Relaxed structures from a DFT study of these cases:
- acetone adsorbed on amorphous Al2O3 with 7.2 OH per nm²
- the reaction acetone → acetone* (bound by its C and its O) on amorphous Al2O3 with 7.2 OH per nm²
- the reaction acetone → C3H5O* + H* (as an enolate) on amorphous Al2O3 with 7.2 OH per nm²
- the reaction O-H* + acetone → O-(acetone·H)* on amorphous Al2O3 with 7.2 OH per nm²

They can include metastable forms and reference structures, such as a clean host or a free molecule. Learned potentials proposed many of the starting structures, and made any amorphous part.

A slab (Al36C3H20O62), relaxed in r2SCAN+rVV10 with the first 52 atoms held:
121
Lattice="10.3634 0 0 -0.0736 10.699 0 0 0 30" pbc="T T F"
H 0.559 4.656 6
H 9.607 0.713 6.198
H 5.632 10.403 6.731
O 0.467 5.129 6.828
O 9.748 10.666 6.761
H 9.216 6.821 7.071
O 5.081 10.394 7.52
H 5.85 3.325 7.611
H 1.074 0.032 7.696
O 8.667 6.339 7.703
O 9.895 2.857 7.856
O 7.309 9.059 7.923
O 7.394 1.112 8.008
O 5.21 2.731 8.013
O 2.407 3.369 8.13
Al 9.449 4.684 8.081
Al 1.776 5.05 8.104
O 2.843 6.349 8.106
Al 8.641 10.293 8.097
O 1.708 0.529 8.281
Al 1.059 2.227 8.485
Al 5.694 1.061 8.626
O 7.882 4.029 8.639
O 9.609 8.793 8.656
Al 8.473 2.212 8.85
Al 5.698 9.097 8.78
Al 8.071 7.672 8.858
O 3.776 9.044 9.201
Al 3.864 3.176 9.336
O 0.419 4.942 9.326
O 9.387 0.712 9.424
Al 3.141 7.388 9.432
O 4.031 1.361 9.509
O 6.329 7.542 9.528
Al 2.936 10.63 9.5
O 5.972 10.427 9.972
Al 6.879 4.149 10.114
O 0.801 2.328 10.245
O 5.134 4.168 10.174
Al 10.305 8.272 10.16
O 1.593 7.613 10.329
O 9.011 7.104 10.36
O 7.605 2.534 10.503
O 2.728 4.054 10.619
Al 0.226 0.58 10.739
O 4.096 6.629 10.674
Al 0.954 4.024 10.782
O 1.936 10.629 10.955
O 7.274 5.504 11.122
Al 5.875 6.843 11.183
O 9.971 9.604 11.252
Al 4.009 4.947 11.604
Al 5.887 10.119 11.642
Al 8.888 5.931 11.726
O 10.064 4.55 11.96
Al 8.021 1.816 12.089
Al 1.998 7.276 12.073
O 9.737 1.311 12.207
O 6.365 8.448 12.202
O 4.385 10.551 12.498
O 6.872 0.565 12.584
O 2.48 5.651 12.564
O 5.234 5.973 12.617
O 0.291 7.441 12.666
Al 2.551 10.398 12.681
O 4.51 3.581 12.782
Al 10.102 9.143 12.901
O 2.764 8.531 13.052
O 7.66 3.115 13.197
O 2.307 1.444 13.309
O 8.626 5.936 13.538
O 0.9 10.239 13.52
Al 0.382 1.224 13.719
Al 3.525 2.549 13.788
Al 6.039 3.351 13.776
Al 9.641 4.355 13.849
Al 7.074 8.479 13.883
O 8.819 8.632 13.948
Al 5.367 0.23 14.031
Al 2.256 5.398 14.292
Al 5.17 6.133 14.322
O 0.204 2.888 14.388
Al 9.956 7.032 14.42
O 5.081 1.913 14.499
O 0.558 5.505 14.557
H 1.605 3.34 14.781
O 2.576 3.708 14.787
O 6.615 9.975 14.789
O 6.027 4.695 14.908
O 3.515 6.539 14.877
O 6.494 7.149 14.854
Al 2.869 8.331 14.913
O 3.892 9.992 14.905
O 9.44 0.818 14.95
O 1.024 8.037 15.148
O 8.653 4.16 15.416
Al 7.608 5.635 15.384
Al 8.029 10.646 15.658
Al 9.238 2.497 15.769
O 8.947 6.84 15.941
H 3.92 10.028 15.878
H 0.926 8.191 16.096
O 7.62 1.593 16.284
H 8.655 7.697 16.321
H 6.808 1.941 16.649
O 3.03 8.549 16.693
O 8.408 9.442 16.861
O 6.923 5.59 17.212
H 3.357 7.8 17.189
O 10.055 2.44 17.315
H 0.593 2.76 17.365
H 9.066 9.702 17.509
H 9.461 5.704 17.803
H 9.083 4.061 18.243
C 7.436 5.382 18.317
C 8.875 5.115 18.507
H 5.5 5.42 19.229
H 9.177 5.276 19.541
C 6.548 5.389 19.516
H 6.757 4.521 20.144
H 6.79 6.271 20.116

A slab (Al36C3H20O62), relaxed in r2SCAN+rVV10 with the first 52 atoms held:
121
Lattice="10.3634 0 0 -0.0736 10.699 0 0 0 30" pbc="T T F"
H 0.559 4.656 6
H 9.607 0.713 6.198
H 5.632 10.403 6.731
O 0.467 5.129 6.828
O 9.748 10.666 6.761
H 9.216 6.821 7.071
O 5.081 10.394 7.52
H 5.85 3.325 7.611
H 1.074 0.032 7.696
O 8.667 6.339 7.703
O 9.895 2.857 7.856
O 7.309 9.059 7.923
O 7.394 1.112 8.008
O 5.21 2.731 8.013
O 2.407 3.369 8.13
Al 9.449 4.684 8.081
Al 1.776 5.05 8.104
O 2.843 6.349 8.106
Al 8.641 10.293 8.097
O 1.708 0.529 8.281
Al 1.059 2.227 8.485
Al 5.694 1.061 8.626
O 7.882 4.029 8.639
O 9.609 8.793 8.656
Al 8.473 2.212 8.85
Al 5.698 9.097 8.78
Al 8.071 7.672 8.858
O 3.776 9.044 9.201
Al 3.864 3.176 9.336
O 0.419 4.942 9.326
O 9.387 0.712 9.424
Al 3.141 7.388 9.432
O 4.031 1.361 9.509
O 6.329 7.542 9.528
Al 2.936 10.63 9.5
O 5.972 10.427 9.972
Al 6.879 4.149 10.114
O 0.801 2.328 10.245
O 5.134 4.168 10.174
Al 10.305 8.272 10.16
O 1.593 7.613 10.329
O 9.011 7.104 10.36
O 7.605 2.534 10.503
O 2.728 4.054 10.619
Al 0.226 0.58 10.739
O 4.096 6.629 10.674
Al 0.954 4.024 10.782
O 1.936 10.629 10.955
O 7.274 5.504 11.122
Al 5.875 6.843 11.183
O 9.971 9.604 11.252
Al 4.009 4.947 11.604
Al 5.899 10.123 11.644
Al 8.886 5.94 11.719
O 10.043 4.541 11.951
Al 8.036 1.818 12.082
Al 1.994 7.262 12.076
O 9.758 1.323 12.217
O 6.37 8.447 12.201
O 4.395 10.541 12.498
O 6.892 0.571 12.574
O 2.477 5.643 12.567
O 5.233 5.969 12.617
O 0.272 7.424 12.653
Al 2.56 10.392 12.682
O 4.528 3.547 12.751
Al 10.097 9.124 12.896
O 2.752 8.528 13.046
O 7.699 3.124 13.202
O 2.319 1.426 13.339
O 8.601 5.938 13.533
O 0.895 10.217 13.523
Al 0.415 1.195 13.713
Al 6.043 3.347 13.743
Al 3.511 2.59 13.837
Al 9.587 4.361 13.814
Al 7.065 8.472 13.884
Al 5.348 0.228 14.038
O 8.811 8.636 13.952
Al 2.257 5.347 14.308
Al 5.152 6.122 14.325
O 0.266 2.905 14.365
Al 9.955 7.013 14.419
O 5.107 1.915 14.507
O 0.535 5.481 14.525
H 1.207 3.259 14.649
O 2.62 3.728 14.8
O 6.617 9.982 14.78
O 9.44 0.881 14.942
O 6.04 4.686 14.885
O 3.503 6.55 14.872
O 6.479 7.145 14.858
Al 2.858 8.315 14.908
O 3.891 9.979 14.905
O 1.009 8.021 15.137
O 8.654 4.14 15.406
Al 7.594 5.631 15.377
Al 8.042 10.644 15.631
Al 9.179 2.493 15.833
O 8.939 6.821 15.936
H 3.901 10.017 15.879
H 0.906 8.205 16.079
O 7.607 1.564 16.349
H 8.661 7.682 16.317
H 6.719 1.92 16.425
O 2.989 8.564 16.69
O 8.468 9.443 16.818
O 6.909 5.563 17.202
H 3.295 7.814 17.199
O 10.075 2.453 17.32
H 0.607 2.793 17.327
H 9.091 9.717 17.494
H 9.433 5.713 17.831
H 9.075 4.067 18.283
C 7.404 5.356 18.315
C 8.846 5.119 18.53
H 5.451 5.378 19.189
C 6.492 5.323 19.496
H 9.129 5.294 19.567
H 6.678 4.418 20.08
H 6.735 6.167 20.148

A slab (Al36C3H20O62), relaxed in r2SCAN+rVV10 with the first 52 atoms held:
121
Lattice="10.3634 0 0 -0.0736 10.699 0 0 0 30" pbc="T T F"
H 0.559 4.656 6
H 9.607 0.713 6.198
H 5.632 10.403 6.731
O 0.467 5.129 6.828
O 9.748 10.666 6.761
H 9.216 6.821 7.071
O 5.081 10.394 7.52
H 5.85 3.325 7.611
H 1.074 0.032 7.696
O 8.667 6.339 7.703
O 9.895 2.857 7.856
O 7.309 9.059 7.923
O 7.394 1.112 8.008
O 5.21 2.731 8.013
O 2.407 3.369 8.13
Al 9.449 4.684 8.081
Al 1.776 5.05 8.104
O 2.843 6.349 8.106
Al 8.641 10.293 8.097
O 1.708 0.529 8.281
Al 1.059 2.227 8.485
Al 5.694 1.061 8.626
O 7.882 4.029 8.639
O 9.609 8.793 8.656
Al 8.473 2.212 8.85
Al 5.698 9.097 8.78
Al 8.071 7.672 8.858
O 3.776 9.044 9.201
Al 3.864 3.176 9.336
O 0.419 4.942 9.326
O 9.387 0.712 9.424
Al 3.141 7.388 9.432
O 4.031 1.361 9.509
O 6.329 7.542 9.528
Al 2.936 10.63 9.5
O 5.972 10.427 9.972
Al 6.879 4.149 10.114
O 0.801 2.328 10.245
O 5.134 4.168 10.174
Al 10.305 8.272 10.16
O 1.593 7.613 10.329
O 9.011 7.104 10.36
O 7.605 2.534 10.503
O 2.728 4.054 10.619
Al 0.226 0.58 10.739
O 4.096 6.629 10.674
Al 0.954 4.024 10.782
O 1.936 10.629 10.955
O 7.274 5.504 11.122
Al 5.875 6.843 11.183
O 9.971 9.604 11.252
Al 4.009 4.947 11.604
Al 5.889 10.124 11.645
Al 8.894 5.933 11.698
O 10.052 4.551 11.945
Al 8.02 1.816 12.084
Al 1.99 7.269 12.088
O 9.744 1.32 12.213
O 6.376 8.445 12.187
O 4.392 10.525 12.515
O 6.897 0.554 12.57
O 2.479 5.649 12.573
O 5.232 5.972 12.622
O 4.522 3.563 12.748
O 0.265 7.415 12.662
Al 2.553 10.392 12.686
Al 10.098 9.118 12.898
O 2.729 8.535 13.078
O 7.643 3.128 13.174
O 2.324 1.415 13.335
O 8.613 5.919 13.513
O 0.875 10.226 13.534
Al 0.401 1.208 13.714
Al 3.506 2.587 13.815
Al 6.017 3.334 13.763
Al 9.667 4.347 13.805
Al 7.065 8.497 13.866
O 8.817 8.618 13.968
Al 5.347 0.223 14.062
O 0.333 2.929 14.261
Al 2.27 5.35 14.315
Al 5.122 6.142 14.326
O 5.082 1.914 14.478
O 0.549 5.502 14.54
Al 9.959 7.027 14.462
H 1.232 3.248 14.627
O 2.681 3.748 14.813
O 6.49 7.138 14.804
O 6.637 9.982 14.771
O 6.039 4.709 14.912
O 3.488 6.57 14.89
O 3.924 9.954 14.945
O 9.428 0.941 14.958
Al 2.844 8.34 14.959
Al 7.637 5.621 15.087
O 0.969 8.046 15.176
O 8.639 4.115 15.343
Al 8.071 10.62 15.64
Al 9.066 2.487 15.917
O 8.852 6.719 15.942
H 4.016 10.038 15.912
H 0.764 8.446 16.031
H 8.582 7.572 16.344
O 7.591 1.477 16.401
O 2.983 8.596 16.723
O 8.587 9.366 16.737
H 6.725 1.552 16.857
H 3.89 3.665 16.851
H 2.081 1.708 17.218
O 5.136 1.01 17.337
O 10.149 2.567 17.256
H 2.921 7.836 17.299
H 0.037 3.443 17.549
H 2.792 0.105 17.637
C 4.188 1.734 17.621
C 4.351 3.217 17.739
H 8.74 9.604 17.653
C 2.819 1.177 17.829
H 5.401 3.499 17.777
H 3.813 3.603 18.606
H 2.511 1.372 18.861

A slab (Al36C3H20O62), relaxed in r2SCAN+rVV10 with the first 52 atoms held:
121
Lattice="10.3634 0 0 -0.0736 10.699 0 0 0 30" pbc="T T F"
H 0.559 4.656 6
H 9.607 0.713 6.198
H 5.632 10.403 6.731
O 0.467 5.129 6.828
O 9.748 10.666 6.761
H 9.216 6.821 7.071
O 5.081 10.394 7.52
H 5.85 3.325 7.611
H 1.074 0.032 7.696
O 8.667 6.339 7.703
O 9.895 2.857 7.856
O 7.309 9.059 7.923
O 7.394 1.112 8.008
O 5.21 2.731 8.013
O 2.407 3.369 8.13
Al 9.449 4.684 8.081
Al 1.776 5.05 8.104
O 2.843 6.349 8.106
Al 8.641 10.293 8.097
O 1.708 0.529 8.281
Al 1.059 2.227 8.485
Al 5.694 1.061 8.626
O 7.882 4.029 8.639
O 9.609 8.793 8.656
Al 8.473 2.212 8.85
Al 5.698 9.097 8.78
Al 8.071 7.672 8.858
O 3.776 9.044 9.201
Al 3.864 3.176 9.336
O 0.419 4.942 9.326
O 9.387 0.712 9.424
Al 3.141 7.388 9.432
O 4.031 1.361 9.509
O 6.329 7.542 9.528
Al 2.936 10.63 9.5
O 5.972 10.427 9.972
Al 6.879 4.149 10.114
O 0.801 2.328 10.245
O 5.134 4.168 10.174
Al 10.305 8.272 10.16
O 1.593 7.613 10.329
O 9.011 7.104 10.36
O 7.605 2.534 10.503
O 2.728 4.054 10.619
Al 0.226 0.58 10.739
O 4.096 6.629 10.674
Al 0.954 4.024 10.782
O 1.936 10.629 10.955
O 7.274 5.504 11.122
Al 5.875 6.843 11.183
O 9.971 9.604 11.252
Al 4.009 4.947 11.604
Al 5.89 10.119 11.642
Al 8.887 5.931 11.724
O 10.063 4.553 11.955
Al 8.023 1.818 12.088
Al 2 7.276 12.074
O 9.735 1.299 12.216
O 6.369 8.448 12.201
O 4.388 10.552 12.497
O 6.873 0.568 12.583
O 2.483 5.651 12.567
O 5.236 5.972 12.617
O 0.293 7.444 12.665
Al 2.555 10.397 12.679
O 4.51 3.581 12.783
Al 10.105 9.145 12.899
O 2.769 8.53 13.051
O 7.662 3.117 13.197
O 2.313 1.441 13.318
O 8.626 5.94 13.535
O 0.907 10.236 13.517
Al 0.393 1.222 13.726
Al 3.528 2.55 13.795
Al 6.041 3.356 13.772
Al 9.643 4.359 13.846
Al 7.079 8.477 13.882
O 8.823 8.639 13.95
Al 5.373 0.232 14.028
Al 2.257 5.4 14.296
Al 5.173 6.134 14.323
O 0.187 2.887 14.362
Al 9.959 7.033 14.418
O 5.088 1.915 14.501
O 0.559 5.508 14.551
H 1.63 3.348 14.832
O 2.587 3.713 14.795
O 6.624 9.977 14.781
O 6.032 4.695 14.909
O 3.519 6.543 14.878
O 6.497 7.15 14.856
Al 2.874 8.332 14.911
O 3.904 9.987 14.906
O 9.504 0.799 15.016
O 1.03 8.035 15.147
O 8.662 4.168 15.423
Al 7.613 5.635 15.391
Al 8.037 10.65 15.651
Al 9.259 2.511 15.766
O 8.948 6.847 15.938
H 3.934 10.021 15.879
H 0.946 8.154 16.102
O 7.611 1.603 16.235
H 8.645 7.703 16.312
H 6.764 1.966 16.495
O 3.022 8.552 16.695
O 8.371 9.442 16.867
O 6.936 5.582 17.218
H 3.364 7.807 17.188
O 10.116 2.58 17.286
H 9.041 9.653 17.518
H 0.244 1.817 17.584
H 9.479 5.712 17.788
H 9.13 4.085 18.291
C 7.455 5.376 18.321
C 8.9 5.143 18.513
H 5.519 5.339 19.232
H 9.2 5.344 19.54
C 6.566 5.354 19.52
H 6.77 6.253 20.11
H 6.812 4.503 20.157

A slab (Al36C3H20O62), relaxed in r2SCAN+rVV10 with the first 52 atoms held:
121
Lattice="10.3634 0 0 -0.0736 10.699 0 0 0 30" pbc="T T F"
H 0.559 4.656 6
H 9.607 0.713 6.198
H 5.632 10.403 6.731
O 0.467 5.129 6.828
O 9.748 10.666 6.761
H 9.216 6.821 7.071
O 5.081 10.394 7.52
H 5.85 3.325 7.611
H 1.074 0.032 7.696
O 8.667 6.339 7.703
O 9.895 2.857 7.856
O 7.309 9.059 7.923
O 7.394 1.112 8.008
O 5.21 2.731 8.013
O 2.407 3.369 8.13
Al 9.449 4.684 8.081
Al 1.776 5.05 8.104
O 2.843 6.349 8.106
Al 8.641 10.293 8.097
O 1.708 0.529 8.281
Al 1.059 2.227 8.485
Al 5.694 1.061 8.626
O 7.882 4.029 8.639
O 9.609 8.793 8.656
Al 8.473 2.212 8.85
Al 5.698 9.097 8.78
Al 8.071 7.672 8.858
O 3.776 9.044 9.201
Al 3.864 3.176 9.336
O 0.419 4.942 9.326
O 9.387 0.712 9.424
Al 3.141 7.388 9.432
O 4.031 1.361 9.509
O 6.329 7.542 9.528
Al 2.936 10.63 9.5
O 5.972 10.427 9.972
Al 6.879 4.149 10.114
O 0.801 2.328 10.245
O 5.134 4.168 10.174
Al 10.305 8.272 10.16
O 1.593 7.613 10.329
O 9.011 7.104 10.36
O 7.605 2.534 10.503
O 2.728 4.054 10.619
Al 0.226 0.58 10.739
O 4.096 6.629 10.674
Al 0.954 4.024 10.782
O 1.936 10.629 10.955
O 7.274 5.504 11.122
Al 5.875 6.843 11.183
O 9.971 9.604 11.252
Al 4.009 4.947 11.604
Al 5.887 10.12 11.64
Al 8.893 5.939 11.703
O 10.063 4.555 11.961
Al 8.008 1.817 12.091
Al 1.981 7.266 12.087
O 9.739 1.334 12.199
O 6.373 8.448 12.189
O 4.387 10.536 12.488
O 6.889 0.545 12.582
O 2.468 5.644 12.567
O 5.233 5.969 12.622
O 0.258 7.42 12.667
Al 2.555 10.386 12.696
O 4.498 3.573 12.776
Al 10.092 9.122 12.896
O 2.726 8.527 13.072
O 7.614 3.115 13.187
O 2.295 1.43 13.31
O 8.616 5.93 13.513
O 0.875 10.225 13.532
Al 0.395 1.206 13.69
Al 3.48 2.582 13.827
Al 5.997 3.335 13.782
Al 9.698 4.395 13.815
Al 7.058 8.507 13.87
Al 5.337 0.232 14.04
O 8.812 8.628 13.971
O 0.29 2.918 14.335
Al 2.27 5.355 14.311
Al 5.117 6.148 14.327
O 5.059 1.913 14.497
Al 9.961 7.071 14.494
O 0.558 5.547 14.559
H 1.258 3.249 14.654
O 2.588 3.723 14.794
O 6.484 7.144 14.796
O 6.605 9.983 14.794
O 9.379 0.901 14.879
O 6.037 4.715 14.919
O 3.477 6.568 14.872
O 3.86 10.018 14.874
Al 2.827 8.34 14.961
Al 7.631 5.625 15.079
O 0.953 8.104 15.23
O 8.67 4.145 15.346
Al 8.035 10.641 15.646
Al 9.175 2.5 15.783
H 3.803 10.108 15.846
O 8.821 6.741 15.939
H 0.694 8.787 15.882
O 7.611 1.58 16.312
H 8.512 7.582 16.331
O 3.133 8.647 16.679
O 8.477 9.449 16.837
H 6.93 1.83 16.936
O 10.211 2.299 17.164
H 0.299 0.395 17.285
H 2.547 8.318 17.358
O 0.279 10.119 17.354
H 0.442 2.989 17.455
H 10.241 7.627 17.774
C 9.418 9.623 17.889
H 8.782 0.866 18.525
C 9.746 8.271 18.5
H 8.833 7.776 18.832
C 8.855 10.569 18.941
H 7.9 10.18 19.298
H 0.044 8.407 19.355
H 9.544 10.653 19.782

A slab (Al36C3H20O62), relaxed in r2SCAN+rVV10 with the first 52 atoms held:
121
Lattice="10.3634 0 0 -0.0736 10.699 0 0 0 30" pbc="T T F"
H 0.559 4.656 6
H 9.607 0.713 6.198
H 5.632 10.403 6.731
O 0.467 5.129 6.828
O 9.748 10.666 6.761
H 9.216 6.821 7.071
O 5.081 10.394 7.52
H 5.85 3.325 7.611
H 1.074 0.032 7.696
O 8.667 6.339 7.703
O 9.895 2.857 7.856
O 7.309 9.059 7.923
O 7.394 1.112 8.008
O 5.21 2.731 8.013
O 2.407 3.369 8.13
Al 9.449 4.684 8.081
Al 1.776 5.05 8.104
O 2.843 6.349 8.106
Al 8.641 10.293 8.097
O 1.708 0.529 8.281
Al 1.059 2.227 8.485
Al 5.694 1.061 8.626
O 7.882 4.029 8.639
O 9.609 8.793 8.656
Al 8.473 2.212 8.85
Al 5.698 9.097 8.78
Al 8.071 7.672 8.858
O 3.776 9.044 9.201
Al 3.864 3.176 9.336
O 0.419 4.942 9.326
O 9.387 0.712 9.424
Al 3.141 7.388 9.432
O 4.031 1.361 9.509
O 6.329 7.542 9.528
Al 2.936 10.63 9.5
O 5.972 10.427 9.972
Al 6.879 4.149 10.114
O 0.801 2.328 10.245
O 5.134 4.168 10.174
Al 10.305 8.272 10.16
O 1.593 7.613 10.329
O 9.011 7.104 10.36
O 7.605 2.534 10.503
O 2.728 4.054 10.619
Al 0.226 0.58 10.739
O 4.096 6.629 10.674
Al 0.954 4.024 10.782
O 1.936 10.629 10.955
O 7.274 5.504 11.122
Al 5.875 6.843 11.183
O 9.971 9.604 11.252
Al 4.009 4.947 11.604
Al 5.88 10.124 11.645
Al 8.895 5.927 11.705
O 10.068 4.553 11.956
Al 8.01 1.816 12.09
Al 1.993 7.278 12.083
O 9.73 1.31 12.206
O 6.367 8.449 12.19
O 4.382 10.537 12.515
O 6.878 0.557 12.576
O 2.478 5.651 12.567
O 5.234 5.974 12.619
O 0.282 7.429 12.669
Al 2.546 10.392 12.683
O 4.49 3.605 12.801
Al 10.099 9.133 12.901
O 2.751 8.527 13.08
O 7.613 3.123 13.173
O 2.303 1.43 13.303
O 8.624 5.923 13.514
O 0.891 10.233 13.52
Al 0.377 1.219 13.722
Al 3.506 2.547 13.783
Al 6.014 3.339 13.796
Al 9.695 4.339 13.833
Al 7.072 8.504 13.867
O 8.821 8.605 13.956
Al 5.354 0.22 14.061
Al 2.254 5.387 14.294
Al 5.14 6.147 14.322
O 0.224 2.888 14.35
O 5.059 1.913 14.475
Al 9.955 7.045 14.459
O 0.556 5.519 14.554
H 1.585 3.326 14.795
O 2.564 3.7 14.793
O 6.497 7.143 14.802
O 6.63 9.979 14.777
O 6.033 4.716 14.932
O 3.496 6.538 14.891
O 3.911 9.966 14.947
O 9.456 0.83 14.97
Al 2.855 8.343 14.956
Al 7.652 5.627 15.1
O 0.988 8.052 15.177
O 8.641 4.147 15.361
Al 8.041 10.643 15.679
Al 9.215 2.496 15.792
O 8.858 6.75 15.946
H 4.016 10.06 15.912
H 0.824 8.368 16.075
O 7.613 1.561 16.3
H 8.572 7.601 16.345
O 3.016 8.548 16.723
H 6.777 1.707 16.773
O 8.452 9.373 16.8
O 10.212 2.501 17.217
O 5.067 1.035 17.272
H 3.389 3.669 17.342
H 3.026 7.766 17.274
H 1.979 1.536 17.412
H 5.164 3.552 17.495
C 4.109 1.687 17.663
H 10.264 3.327 17.698
H 8.808 9.615 17.656
H 2.745 10.678 17.767
C 4.212 3.173 17.861
C 2.792 1.05 17.965
H 4.103 3.405 18.924
H 2.548 1.226 19.018

A slab (Al36H14O61), relaxed in r2SCAN+rVV10 with the first 52 atoms held:
111
Lattice="10.3634 0 0 -0.0736 10.699 0 0 0 30" pbc="T T F"
H 0.559 4.656 6
H 9.607 0.713 6.198
H 5.632 10.403 6.731
O 0.467 5.129 6.828
O 9.748 10.666 6.761
H 9.216 6.821 7.071
O 5.081 10.394 7.52
H 5.85 3.325 7.611
H 1.074 0.032 7.696
O 8.667 6.339 7.703
O 9.895 2.857 7.856
O 7.309 9.059 7.923
O 7.394 1.112 8.008
O 5.21 2.731 8.013
O 2.407 3.369 8.13
Al 9.449 4.684 8.081
Al 1.776 5.05 8.104
O 2.843 6.349 8.106
Al 8.641 10.293 8.097
O 1.708 0.529 8.281
Al 1.059 2.227 8.485
Al 5.694 1.061 8.626
O 7.882 4.029 8.639
O 9.609 8.793 8.656
Al 8.473 2.212 8.85
Al 5.698 9.097 8.78
Al 8.071 7.672 8.858
O 3.776 9.044 9.201
Al 3.864 3.176 9.336
O 0.419 4.942 9.326
O 9.387 0.712 9.424
Al 3.141 7.388 9.432
O 4.031 1.361 9.509
O 6.329 7.542 9.528
Al 2.936 10.63 9.5
O 5.972 10.427 9.972
Al 6.879 4.149 10.114
O 0.801 2.328 10.245
O 5.134 4.168 10.174
Al 10.305 8.272 10.16
O 1.593 7.613 10.329
O 9.011 7.104 10.36
O 7.605 2.534 10.503
O 2.728 4.054 10.619
Al 0.226 0.58 10.739
O 4.096 6.629 10.674
Al 0.954 4.024 10.782
O 1.936 10.629 10.955
O 7.274 5.504 11.122
Al 5.875 6.843 11.183
O 9.971 9.604 11.252
Al 4.009 4.947 11.604
Al 5.877 10.121 11.641
Al 8.894 5.927 11.706
O 10.07 4.553 11.959
Al 8.004 1.816 12.093
Al 1.991 7.278 12.08
O 9.727 1.318 12.199
O 6.366 8.452 12.194
O 4.379 10.545 12.5
O 6.87 0.553 12.584
O 2.478 5.653 12.566
O 5.235 5.974 12.619
O 0.282 7.436 12.672
Al 2.545 10.401 12.687
O 4.49 3.603 12.81
Al 10.098 9.139 12.902
O 2.747 8.532 13.067
O 7.601 3.119 13.175
O 2.297 1.444 13.296
O 8.628 5.929 13.514
O 0.887 10.242 13.526
Al 0.369 1.227 13.715
Al 3.503 2.55 13.797
Al 6.01 3.341 13.811
Al 9.706 4.348 13.835
Al 7.071 8.514 13.872
Al 5.357 0.233 14.039
O 8.82 8.612 13.955
Al 2.26 5.395 14.297
Al 5.145 6.152 14.322
O 0.227 2.89 14.37
O 5.054 1.912 14.496
Al 9.956 7.051 14.458
O 0.561 5.526 14.556
H 1.608 3.336 14.82
O 2.575 3.714 14.801
O 6.5 7.151 14.803
O 6.615 9.987 14.793
O 9.4 0.847 14.922
O 6.038 4.725 14.933
O 3.5 6.551 14.883
Al 2.854 8.345 14.934
O 3.881 10.001 14.906
Al 7.655 5.63 15.1
O 0.994 8.052 15.178
O 8.649 4.155 15.354
Al 8.024 10.662 15.685
Al 9.236 2.508 15.783
O 8.86 6.759 15.945
H 3.901 10.067 15.878
H 0.859 8.338 16.09
O 7.604 1.597 16.307
H 8.566 7.602 16.348
O 3.038 8.596 16.69
O 8.42 9.418 16.833
H 7.091 1.833 17.08
O 10.108 2.425 17.269
H 3.108 7.846 17.279
H 0.211 3.188 17.605
H 8.958 9.654 17.59

A slab (Al36C3H20O62), relaxed in r2SCAN+rVV10 with the first 52 atoms held:
121
Lattice="10.3634 0 0 -0.0736 10.699 0 0 0 30" pbc="T T F"
H 0.559 4.656 6
H 9.607 0.713 6.198
H 5.632 10.403 6.731
O 0.467 5.129 6.828
O 9.748 10.666 6.761
H 9.216 6.821 7.071
O 5.081 10.394 7.52
H 5.85 3.325 7.611
H 1.074 0.032 7.696
O 8.667 6.339 7.703
O 9.895 2.857 7.856
O 7.309 9.059 7.923
O 7.394 1.112 8.008
O 5.21 2.731 8.013
O 2.407 3.369 8.13
Al 9.449 4.684 8.081
Al 1.776 5.05 8.104
O 2.843 6.349 8.106
Al 8.641 10.293 8.097
O 1.708 0.529 8.281
Al 1.059 2.227 8.485
Al 5.694 1.061 8.626
O 7.882 4.029 8.639
O 9.609 8.793 8.656
Al 8.473 2.212 8.85
Al 5.698 9.097 8.78
Al 8.071 7.672 8.858
O 3.776 9.044 9.201
Al 3.864 3.176 9.336
O 0.419 4.942 9.326
O 9.387 0.712 9.424
Al 3.141 7.388 9.432
O 4.031 1.361 9.509
O 6.329 7.542 9.528
Al 2.936 10.63 9.5
O 5.972 10.427 9.972
Al 6.879 4.149 10.114
O 0.801 2.328 10.245
O 5.134 4.168 10.174
Al 10.305 8.272 10.16
O 1.593 7.613 10.329
O 9.011 7.104 10.36
O 7.605 2.534 10.503
O 2.728 4.054 10.619
Al 0.226 0.58 10.739
O 4.096 6.629 10.674
Al 0.954 4.024 10.781
O 1.936 10.629 10.955
O 7.274 5.504 11.122
Al 5.875 6.843 11.183
O 9.971 9.604 11.252
Al 4.009 4.947 11.604
Al 5.887 10.12 11.64
Al 8.893 5.939 11.704
O 10.063 4.555 11.96
Al 8.009 1.817 12.091
Al 1.981 7.266 12.087
O 9.74 1.333 12.2
O 6.375 8.447 12.189
O 4.387 10.535 12.489
O 6.889 0.546 12.58
O 2.468 5.643 12.566
O 5.233 5.969 12.622
O 0.257 7.419 12.666
Al 2.555 10.386 12.696
O 4.498 3.572 12.776
Al 10.092 9.121 12.896
O 2.725 8.526 13.071
O 7.615 3.116 13.187
O 2.295 1.428 13.311
O 8.615 5.93 13.514
O 0.874 10.224 13.532
Al 0.395 1.204 13.692
Al 3.48 2.581 13.827
Al 5.998 3.334 13.782
Al 9.696 4.393 13.814
Al 7.058 8.506 13.87
Al 5.335 0.231 14.041
O 8.813 8.627 13.974
O 0.288 2.917 14.334
Al 2.269 5.354 14.311
Al 5.116 6.148 14.327
O 5.059 1.912 14.497
Al 9.96 7.07 14.494
O 0.557 5.546 14.559
H 1.256 3.248 14.654
O 2.588 3.723 14.793
O 6.483 7.144 14.796
O 6.607 9.983 14.791
O 9.378 0.899 14.882
O 6.036 4.714 14.918
O 3.476 6.567 14.872
O 3.862 10.015 14.876
Al 2.827 8.339 14.962
Al 7.63 5.625 15.079
O 0.953 8.102 15.229
O 8.669 4.145 15.347
Al 8.034 10.64 15.651
Al 9.173 2.499 15.784
H 3.806 10.103 15.849
O 8.82 6.739 15.941
H 0.694 8.789 15.878
O 7.608 1.58 16.314
H 8.51 7.578 16.336
O 3.132 8.645 16.68
H 6.933 1.829 16.944
O 8.472 9.456 16.852
O 10.213 2.302 17.162
H 0.31 0.391 17.265
O 0.286 10.115 17.328
H 2.548 8.311 17.359
H 0.428 3.002 17.462
H 10.253 7.624 17.762
C 9.433 9.624 17.887
H 8.795 0.864 18.535
C 9.765 8.27 18.493
H 8.855 7.777 18.834
C 8.902 10.574 18.953
H 0.072 8.406 19.341
H 7.975 10.176 19.367
H 9.632 10.676 19.757
